Relaxed surfaces of Sr3Pt2Sb2I (R-3m)

Miller indices refer to the conventional cell with roughly a = 4.6 Å, c = 38.5 Å. A slab's termination, or an adsorbate's site, needn't be the most stable one. Unless it was free, the lattice is the bulk crystal's, which may come from another functional.

A (0001) slab (2 I, 4 Pt, 4 Sb and 6 Sr atoms), relaxed in r2SCAN+rVV10:
16
Lattice="4.5531 0 0 0 7.8861 0 0 0 28.7379" pbc="T T F"
I 0 7.832 7.883
Sr 2.277 1.153 10.083
Sr 0 5.402 10.147
Pt 0 2.615 11.913
Sb 2.277 3.916 12.04
Pt 2.277 6.558 12.048
Sb 0 0.008 12.315
Sr 2.277 1.314 14.369
Sr 0 5.257 14.369
Sb 0 2.621 16.423
Pt 2.277 3.957 16.69
Sb 2.277 6.599 16.698
Pt 0 0.014 16.825
Sr 0 5.113 18.591
Sr 2.277 1.476 18.655
I 0 2.683 20.855

A (11-26) slab (5 I, 10 Pt, 10 Sb and 15 Sr atoms), relaxed in r2SCAN+rVV10:
40
Lattice="7.8861 0 0 2.6287 14.0936 0 0 0 26.7722" pbc="T T F"
Sr 2.35 5.605 7.887
Sb 5.162 7.333 8.096
Pt 7.725 7.153 8.655
I 1.291 2.61 9.121
Sr 2.678 9.565 9.234
Sb 7.924 11.768 9.492
Sr 6.578 4.779 9.98
Pt 5.362 11.818 10.104
Pt 4.007 6.589 10.368
Sr 2.715 13.671 10.383
Sb 1.371 6.9 10.714
Sr 6.536 8.936 11.094
I 5.355 1.879 11.327
Pt 9.105 11.257 11.808
Sr 2.69 4.075 12.004
Sb 3.858 10.966 11.993
Sr 6.626 13.031 12.497
Pt 7.845 5.876 12.651
Sb 5.208 6.155 12.755
I 1.314 1.163 13.386
Sr 2.629 8.21 13.386
Sb 7.936 10.265 14.017
Pt 5.298 10.544 14.122
Sr 6.518 3.389 14.275
Sb 1.399 5.454 14.779
Sr 2.568 12.345 14.768
Pt 4.038 5.163 14.965
I 5.159 0.447 15.445
Sr 6.607 7.484 15.678
Sb 3.886 9.52 16.059
Sr 2.543 2.749 16.389
Pt 9.136 9.831 16.404
Pt 7.782 4.602 16.668
Sr 6.566 11.641 16.793
Sb 5.219 4.651 17.28
Sr 2.579 6.855 17.538
I 3.967 13.81 17.651
Pt 5.418 9.267 18.117
Sb 7.982 9.087 18.676
Sr 2.907 10.815 18.885

A (01-18) slab (4 I, 8 Pt, 8 Sb and 12 Sr atoms), relaxed in r2SCAN+rVV10:
32
Lattice="4.5531 0 0 0 16.9841 0 0 0 25.8013" pbc="T T F"
Sb 2.277 16.686 7.853
Pt 0 5.899 8.046
Sr 2.277 7.97 7.985
I 0 10.708 8.208
Sr 0 2.152 8.397
Sb 2.277 4.759 8.407
Sr 2.277 13.542 8.712
Pt 0 15.867 8.863
Pt 2.277 3.492 10.732
Sr 0 5.683 10.95
Sb 0 14.396 11.044
Sr 2.277 16.895 11.329
I 2.277 8.38 11.365
Sb 0 2.443 11.7
Sr 0 11.116 11.78
Pt 2.277 13.347 11.896
Pt 0 0.988 13.905
Sr 2.277 3.219 14.022
Sb 2.277 11.893 14.101
I 0 5.955 14.437
Sr 0 14.424 14.472
Sb 2.277 16.923 14.758
Sr 2.277 8.653 14.851
Pt 0 10.844 15.069
Pt 2.277 15.453 16.938
Sr 0 0.794 17.09
Sb 0 9.576 17.394
Sr 2.277 12.184 17.404
I 2.277 3.627 17.593
Sr 0 6.365 17.816
Pt 2.277 8.436 17.755
Sb 0 14.633 17.948

A (1 0 -1 10) slab (4 I, 8 Pt, 8 Sb and 12 Sr atoms), relaxed in r2SCAN+rVV10:
32
Lattice="4.5531 0 0 0 18.7257 0 0 0 25.3738" pbc="T T F"
Sb 2.277 14.471 8.127
Sr 0 4.652 8.312
Sr 2.277 17.733 8.338
I 0 8.933 8.599
Sb 2.277 2.401 8.745
Sr 0 12.284 8.927
Pt 0 1.022 9.069
Pt 0 15.405 9.245
Pt 2.277 4.513 10.429
Sb 0 17.645 10.764
Sr 2.277 7.955 11.042
Sb 0 5.593 11.436
Sr 2.277 15.161 11.416
I 2.277 11.469 11.471
Sr 0 2.261 11.637
Pt 2.277 18.258 12.033
Pt 0 7.475 13.341
Sr 2.277 4.746 13.737
Sb 2.277 1.415 13.938
I 0 14.265 13.903
Sr 0 10.572 13.958
Sr 0 17.778 14.332
Sb 2.277 8.088 14.61
Pt 0 2.494 14.945
Pt 2.277 10.328 16.129
Pt 2.277 5.986 16.305
Sr 2.277 13.449 16.447
Sb 0 4.606 16.629
I 2.277 16.8 16.775
Sr 0 8 17.036
Sr 2.277 2.355 17.061
Sb 0 11.262 17.247

A (1 0 -1 10) slab (6 I, 12 Pt, 12 Sb and 18 Sr atoms), relaxed in r2SCAN+rVV10:
48
Lattice="4.5531 0 0 0 18.7257 0 0 0 30.9909" pbc="T T F"
Sb 2.277 14.48 8.05
Sr 2.277 17.738 8.284
Sr 0 4.675 8.424
I 0 8.847 8.557
Sb 2.277 2.402 8.805
Sr 0 12.277 8.811
Pt 0 1.025 9.07
Pt 0 15.385 9.191
Pt 2.277 4.495 10.537
Sb 0 17.618 10.708
Sr 2.277 7.87 10.981
I 2.277 11.526 11.337
Sr 2.277 15.125 11.37
Sb 0 5.506 11.6
Sr 0 2.244 11.67
Pt 2.277 18.214 11.999
Pt 0 7.521 13.285
Sr 0 10.69 13.817
Sb 2.277 1.393 13.9
I 0 14.315 14.013
Sr 2.277 4.879 14.135
Sr 0 17.737 14.207
Sb 2.277 8.271 14.391
Pt 0 2.198 14.975
Pt 2.277 10.345 16.016
Sb 0 4.272 16.6
Sr 2.277 13.531 16.784
Sr 0 7.664 16.855
I 2.277 16.954 16.978
Sb 0 11.15 17.091
Sr 2.277 1.853 17.174
Pt 2.277 5.022 17.706
Pt 0 13.055 18.992
Sr 2.277 10.298 19.321
Sb 2.277 7.037 19.391
Sr 0 16.144 19.621
I 0 1.017 19.654
Sr 0 4.673 20.01
Sb 2.277 13.65 20.283
Pt 0 8.047 20.454
Pt 2.277 15.884 21.8
Pt 2.277 11.518 21.921
Sr 2.277 0.266 22.18
Sb 0 10.14 22.186
I 2.277 3.696 22.434
Sr 2.277 7.867 22.567
Sr 0 13.53 22.707
Sb 0 16.788 22.94

A (0 1 -1 11) slab (8 I, 16 Pt, 16 Sb and 24 Sr atoms), relaxed in r2SCAN+rVV10:
64
Lattice="9.1061 0 0 2.2765 19.6705 0 0 0 26.0946" pbc="T T F"
I 9.121 13.842 7.677
Sb 6.834 19.52 8.246
Sb 2.279 19.547 8.314
Sr 2.12 16.331 8.557
Sr 6.993 16.307 8.562
Pt 4.559 18.524 9.102
Sr 2.285 2.16 9.221
Sr 6.823 2.165 9.224
Pt 9.105 18.581 9.204
Pt 2.275 5.85 9.478
Pt 6.83 5.849 9.48
Sr 9.106 7.912 9.632
Sb 4.552 4.683 9.655
Sb 9.106 4.685 9.673
Sr 4.553 7.907 9.655
I 2.3 10.533 10.213
I 6.808 10.533 10.207
Sb 4.552 16.553 10.84
Sr 9.104 13.339 11.078
Sb 9.112 16.748 11.12
Sr 4.563 13.211 11.229
Pt 4.554 3.068 11.747
Pt 2.28 15.507 11.672
Pt 6.83 15.498 11.652
Sr 6.783 19.098 11.678
Pt 9.101 3.053 11.76
Sr 2.316 19.105 11.767
Sr 2.28 5.191 12.334
Sr 6.824 5.185 12.337
Sb 2.292 1.882 12.54
Sb 6.808 1.864 12.534
I 9.105 7.777 13.036
I 4.554 7.762 13.059
Sb 2.261 13.658 13.555
Sb 6.851 13.675 13.56
Sr 2.273 10.348 13.76
Sr 6.835 10.354 13.758
Pt 4.559 12.486 14.335
Pt 9.105 12.471 14.347
Sr 4.514 16.105 14.327
Pt 2.273 0.033 14.423
Pt 6.829 0.041 14.442
Sr 9.152 16.112 14.417
Sr 9.096 2.329 14.865
Sr 4.556 2.2 15.017
Sb 6.824 18.461 14.975
Sb 2.278 18.657 15.255
I 2.253 5.006 15.882
I 6.851 5.006 15.887
Sr 9.106 7.632 16.439
Sb 4.553 10.854 16.422
Sb 9.107 10.856 16.439
Sr 4.553 7.627 16.463
Pt 2.278 9.69 16.617
Pt 6.829 9.69 16.615
Sr 2.268 13.38 16.874
Sr 6.836 13.374 16.87
Pt 6.831 16.628 16.89
Pt 2.271 16.685 16.992
Sr 4.709 18.879 17.538
Sr 8.943 18.903 17.532
Sb 4.551 15.662 17.781
Sb 9.102 15.69 17.849
I 4.539 1.697 18.417

A (1 1 -2 12) slab (6 I, 12 Pt, 12 Sb and 18 Sr atoms), relaxed in r2SCAN+rVV10:
48
Lattice="7.8861 0 0 2.6287 16.1499 0 0 0 26.1173" pbc="T T F"
Sb 8.024 12.861 7.593
Sr 2.359 5.025 7.965
Pt 5.524 12.713 8.216
I 1.277 1.734 8.315
Sb 5.231 6.616 8.543
Sr 6.678 9.747 8.526
Sr 2.899 14.366 8.689
Pt 7.776 6.382 9.176
Sb 3.889 11.323 9.617
Sr 6.609 3.606 9.691
Pt 9.17 11.727 9.656
I 5.348 0.377 10.286
Sr 2.659 8.381 10.389
Pt 4.041 5.261 10.518
Sr 6.682 13.322 10.786
Sb 1.429 5.41 11.058
Sr 2.641 2.311 11.494
Sb 7.933 10.288 11.549
Pt 5.269 10.398 11.654
Sr 6.511 7.151 11.97
I 3.936 15.214 12.014
Pt 7.834 3.903 12.593
Sb 5.192 4.12 12.683
Sr 2.678 11.977 12.699
Sr 6.523 1.069 13.419
Sb 4.009 8.926 13.434
Pt 9.253 9.143 13.524
Sr 2.69 5.895 14.148
I 7.893 13.982 14.103
Pt 3.931 2.648 14.463
Sb 1.268 2.758 14.568
Sr 6.559 10.734 14.624
Sb 7.771 7.636 15.06
Sr 5.147 15.874 15.332
Pt 5.16 7.784 15.6
Sr 6.542 4.664 15.729
I 3.853 12.668 15.831
Sr 2.591 9.439 16.426
Pt 7.917 1.318 16.461
Sb 5.311 1.722 16.501
Pt 1.424 6.663 16.941
Sr 8.93 14.829 17.428
Sr 2.522 3.298 17.591
Sb 3.97 6.43 17.574
I 7.923 11.312 17.802
Pt 3.676 0.332 17.901
Sr 6.842 8.021 18.152
Sb 1.176 0.185 18.524

A (11-29) slab (12 I, 24 Pt, 24 Sb and 36 Sr atoms), relaxed in r2SCAN+rVV10:
96
Lattice="15.0423 0 0 1.3781 15.7119 0 0 0 27.558" pbc="T T F"
Sr 10.558 4.688 7.926
Sr 11.34 12.499 7.926
Sr 16.171 15.671 8.087
Sb 11.981 1.709 8.291
Sb 12.616 9.529 8.364
Sb 2.165 2.312 8.469
Sb 2.95 10.346 8.483
I 7.485 5.99 8.704
I 8.247 13.847 8.712
Pt 12.165 7.021 8.946
Pt 13.078 14.887 8.947
Pt 2.914 12.872 9.065
Pt 2.356 4.835 9.164
Sr 4.253 7.347 9.413
Sr 5.035 15.228 9.552
Sr 9.112 0.509 9.827
Sr 14.349 3.982 9.753
Sr 15.039 11.69 9.775
Sr 9.724 8.381 9.874
Pt 11.042 2.924 10.466
Pt 11.717 10.785 10.525
Pt 2.02 9.151 10.623
Pt 1.211 1.269 10.722
Sb 1.273 6.604 10.683
I 6.1 2.007 10.771
Sb 11.51 5.5 10.925
I 6.788 9.896 10.855
Sb 12.261 13.364 10.898
Sb 2.067 14.394 10.938
Sr 3.127 3.614 11.623
Sr 3.858 11.485 11.624
Sr 13.564 8.123 11.667
Sr 12.885 0.259 11.778
Sr 8.402 4.556 11.784
Sr 9.158 12.368 11.793
Sb 10.12 1.822 12.749
I 5.412 6.117 12.678
Pt 10.348 7.046 12.686
Sb 15.916 10.399 12.749
I 6.122 13.986 12.711
Pt 11.081 14.908 12.66
Sb 15.135 2.597 12.767
Pt 0.55 5.212 12.81
Sb 10.807 9.647 12.822
Pt 1.229 12.995 12.943
Sr 7.101 0.693 13.748
Sr 2.457 7.64 13.672
Sr 12.258 4.227 13.803
Sr 13.003 12.029 13.755
Sr 3.118 15.563 13.81
Sr 7.762 8.616 13.886
Pt 8.989 3.261 14.615
Sb 14.454 6.609 14.736
Pt 9.669 11.044 14.748
I 4.097 2.27 14.847
Sb 9.345 5.857 14.809
Sb 10.126 13.659 14.791
Sb 15.141 14.434 14.809
Pt 14.18 1.348 14.898
Pt 14.913 9.21 14.872
I 4.807 10.138 14.88
Sr 10.998 0.285 15.78
Sr 1.06 3.888 15.765
Sr 1.816 11.7 15.774
Sr 6.361 4.771 15.934
Sr 11.697 8.133 15.891
Sr 7.092 12.642 15.935
Sb 8.151 1.861 16.62
Sb 13.751 10.756 16.633
Sb 13 2.892 16.66
I 3.43 6.36 16.703
I 4.119 14.249 16.787
Pt 9.008 14.987 16.836
Pt 8.198 7.105 16.935
Sb 8.946 9.651 16.875
Pt 13.544 5.471 17.033
Pt 14.219 13.332 17.092
Sr 14.771 0.035 17.731
Sr 15.537 7.875 17.684
Sr 10.222 4.566 17.783
Sr 10.912 12.274 17.805
Sr 5.184 1.028 18.006
Sr 5.966 8.909 18.145
Pt 7.863 11.421 18.394
Pt 7.305 3.384 18.493
Pt 12.183 1.369 18.611
Pt 13.096 9.235 18.612
I 1.971 2.409 18.846
I 2.734 10.266 18.854
Sb 7.269 5.91 19.075
Sb 8.054 13.944 19.089
Sb 12.645 6.727 19.194
Sb 13.28 14.547 19.267
Sr 9.09 0.585 19.471
Sr 13.921 3.757 19.632
Sr 14.703 11.568 19.632

A (1 2 -3 14) slab (8 I, 16 Pt, 16 Sb and 24 Sr atoms), relaxed in r2SCAN+rVV10:
64
Lattice="12.0463 0 0 0 15.0423 0 0 0 25.9494" pbc="T T F"
Sb 6.926 3.879 7.642
Sr 11.766 1.646 7.892
I 10.268 13.628 8.385
Pt 9.324 3.343 8.483
Sr 4.374 5.908 8.555
Sb 1.892 8.273 8.653
Sb 2.603 3.003 8.842
Pt 11.356 8.529 8.936
Sr 7.739 0.896 9.068
Sr 8.897 10.393 9.081
Pt 5.227 2.88 9.35
I 6.092 12.77 9.613
Sr 0.068 5.401 9.672
Sb 9.413 7.388 10.132
Pt 6.913 8.099 10.202
Sr 4.307 9.88 10.301
Sr 3.472 0.177 10.398
Pt 0.936 2.073 10.716
Sb 10.391 2.636 10.712
Sr 7.672 4.663 11.027
I 1.806 12.239 11.039
Pt 2.531 7.327 11.053
Sb 5.073 6.909 11.625
Sr 0.097 9.222 11.607
Sr 11.237 14.54 11.621
Sb 5.979 1.847 11.731
Pt 8.568 1.374 12.106
Sr 3.359 3.95 12.122
I 9.51 11.528 12.285
Pt 10.33 6.661 12.512
Sb 0.89 6.189 12.852
Sr 6.845 13.848 12.931
Sr 7.783 8.539 13.018
Sb 1.692 1.156 13.097
Pt 4.297 0.684 13.437
I 5.118 10.86 13.664
Sr 11.268 3.395 13.827
Pt 6.06 5.972 13.844
Sb 8.648 5.498 14.219
Sb 9.555 0.436 14.325
Sr 3.39 7.848 14.328
Sr 2.484 13.165 14.343
Pt 0.05 0.018 14.897
Sr 6.956 2.682 14.922
I 0.775 10.149 14.91
Sb 4.236 4.709 15.237
Pt 1.645 5.273 15.234
Sr 11.156 7.168 15.552
Sr 10.32 12.507 15.648
Pt 7.714 14.288 15.748
Sb 5.214 15 15.818
Sr 2.513 1.944 16.277
I 8.536 9.618 16.337
Pt 9.4 4.466 16.599
Sr 6.889 6.449 16.882
Sr 5.731 11.994 16.869
Pt 3.271 13.858 17.014
Sb 12.025 4.342 17.107
Sb 0.69 14.114 17.296
Sr 10.253 1.437 17.394
Pt 5.304 4.003 17.467
I 4.359 8.759 17.564
Sr 2.862 5.699 18.058
Sb 7.701 3.466 18.308

A (11-29) slab (6 I, 12 Pt, 12 Sb and 18 Sr atoms), relaxed in r2SCAN+rVV10 with the first 19 atoms held:
48
Lattice="7.8861 0 0 -1.3144 14.9847 0 0 0 27.4746" pbc="T T F"
Sr 3.943 2.757 11.669
Sr 2.629 8.078 11.836
Sr 6.572 12.91 11.753
Pt 0 9.703 12.668
Sb 3.943 14.838 12.74
I 1.314 4.898 12.766
Sb 5.257 9.943 12.791
Pt 2.629 0.094 12.863
Sr 0 1.719 13.696
Sr 2.629 11.872 13.779
Sr 6.572 7.04 13.862
Pt 3.943 8.666 14.695
I 5.257 3.861 14.792
Sb 1.314 8.906 14.818
Sb 0 13.801 14.767
Pt 5.257 14.041 14.89
Sr 3.943 0.682 15.722
Sr 6.572 10.834 15.805
Sr 2.629 6.002 15.889
Sr 2.326 10.205 7.947
Sr 6.556 14.787 8.018
Sb 5.164 11.808 8.323
Sb 5.288 1.984 8.416
I 1.261 7.022 8.716
Pt -0.17 11.744 8.935
Pt 2.744 1.858 9.028
Sr 0.073 3.717 9.575
Sr 2.685 13.978 9.769
Sr 6.589 9.041 9.86
Pt 4.025 10.779 10.52
Pt 6.449 1.125 10.663
Sb 1.214 0.827 10.804
I 5.346 5.905 10.831
Sb 1.398 11.056 10.896
Sb 3.854 12.686 16.642
I 1.232 2.856 16.68
Pt 0.062 7.595 16.828
Sb 5.339 7.992 16.834
Pt 1.232 12.995 17.038
Sr 6.564 14.769 17.705
Sr 2.489 9.753 17.856
Sr 6.371 5.051 18.022
Pt 3.732 6.811 18.425
Pt 5.431 12.21 18.611
I 5.274 1.789 18.799
Sb 1.225 6.66 18.978
Sb 0.079 11.955 19.177
Sr 2.915 13.612 19.619

A (12-38) slab (8 I, 16 Pt, 16 Sb and 24 Sr atoms), relaxed in r2SCAN+rVV10:
64
Lattice="12.0463 0 0 3.4418 13.9174 0 0 0 25.9107" pbc="T T F"
Sb 4.413 9.144 7.663
Sr 2.611 1.629 7.902
Sb 11.327 13.622 7.882
I 12.131 4.094 8.01
Pt 8.733 13.892 8.09
Sr 13.889 11.333 8.185
Sr 9.406 6.867 8.323
Pt 6.821 8.687 8.533
Sb 12.12 8.624 9.043
Sr 10.327 1.531 9.22
I 7.808 4.047 9.426
Sr 9.573 10.964 9.396
Pt 4.312 13.561 9.416
Pt 2.702 8.465 9.503
Sb 6.847 12.924 9.511
Sr 5.213 6.467 9.583
Pt 11.968 13.13 10.418
Sr 6.074 1.15 10.569
I 3.476 3.524 10.71
Sr 12.935 5.982 10.889
Sb 7.851 8.405 10.859
Sr 5.109 10.458 10.882
Pt 10.445 7.916 11.014
Sb 14.504 12.759 11.07
Sb 3.405 7.842 12.032
Pt 7.736 12.737 11.994
Sr 1.738 0.695 12.09
Sr 12.834 10.003 12.112
I 11.192 3.109 12.262
Sr 8.658 5.53 12.408
Sb 10.328 12.358 12.408
Pt 6.005 7.465 12.481
Pt 3.46 12.284 13.43
Sr 9.412 0.301 13.503
Sb 11.183 7.391 13.503
I 6.877 2.723 13.649
Sr 4.285 5.137 13.821
Sr 8.678 9.746 13.799
Pt 13.775 7.012 13.917
Sb 6.059 11.907 13.879
Sb 7.007 6.99 14.84
Pt 11.066 11.832 14.896
Sr 4.355 9.291 15.029
Sr 8.577 13.767 15.022
Sb 13.661 11.343 15.051
I 2.547 2.308 15.2
Sr 11.996 4.681 15.342
Pt 9.543 6.619 15.493
Sr 4.252 13.281 16.328
Sb 2.617 6.825 16.4
Pt 6.763 11.283 16.408
I 10.261 1.784 16.485
Pt 5.153 6.188 16.495
Sr 11.938 8.784 16.514
Sr 7.743 4.3 16.691
Sb 9.391 11.124 16.868
Pt 14.69 11.062 17.378
Sr 12.105 12.882 17.588
Sr 7.622 8.416 17.726
Pt 12.779 5.857 17.82
I 5.938 1.737 17.901
Sr 3.412 4.203 18.009
Sb 10.185 6.126 18.029
Sb 5.051 10.604 18.248

A (2 1 -3 16) slab (8 I, 16 Pt, 16 Sb and 24 Sr atoms), relaxed in r2SCAN+rVV10:
64
Lattice="12.0463 0 0 5.1627 15.5267 0 0 0 26.1659" pbc="T T F"
Sr 12.304 3.658 7.98
Sb 9.672 1.758 8.053
Pt 7.09 1.669 8.296
I 12.94 7.034 8.692
Sb 4.429 12.291 8.66
Sr 9.758 15.166 8.847
Sr 7.886 4.496 9.008
Sb 5.078 2.896 9.272
Pt 2.556 2.368 9.475
Pt 6.835 12.735 9.531
Sr 13.991 10.303 9.645
Sr 17.174 15.492 9.858
I 8.615 7.817 9.988
Sb 12.111 13.012 9.993
Pt 10.274 3.042 10.303
Sr 3.284 5.343 10.449
Pt 14.758 13.072 10.482
Sr 9.332 11.173 10.635
Sr 7.843 0.754 11.033
Sb 12.772 3.081 11.157
I 4.245 8.515 11.32
Sb 7.882 14.081 11.436
Pt 5.955 3.895 11.605
Sr 11.096 5.972 11.554
Pt 10.476 13.98 11.872
Sr 5.247 11.824 11.957
Sb 8.55 3.887 12.237
Sr 3.625 1.7 12.4
I 12.002 9.254 12.493
Sb 15.47 14.569 12.609
Sr 6.879 6.757 12.864
Pt 1.716 4.601 13.029
Pt 6.028 14.74 13.137
Sr 12.911 12.584 13.301
Sb 4.32 4.773 13.557
I 7.788 10.088 13.673
Sr 11.002 2.114 13.766
Sb 11.24 15.454 13.929
Sr 14.543 7.517 14.209
Pt 9.315 5.362 14.294
Sr 8.695 13.369 14.611
Pt 13.836 15.446 14.561
Sb 11.909 5.26 14.73
I 15.545 10.826 14.846
Sb 1.856 0.734 15.009
Sr 6.784 3.061 15.133
Sr 10.458 8.169 15.531
Pt 5.033 6.269 15.684
Sr 16.506 13.998 15.717
Pt 4.354 0.773 15.863
Sb 7.679 6.329 16.173
I 11.175 11.525 16.178
Sr 2.616 3.85 16.308
Sr 5.8 9.038 16.521
Pt 12.955 6.606 16.635
Pt 12.071 1.447 16.69
Sb 9.55 0.919 16.894
Sr 11.904 14.845 17.158
Sr 10.032 4.175 17.319
Sb 3.315 7.05 17.506
I 6.85 12.307 17.474
Pt 7.538 2.145 17.87
Sb 4.956 2.057 18.113
Sr 2.324 0.156 18.186
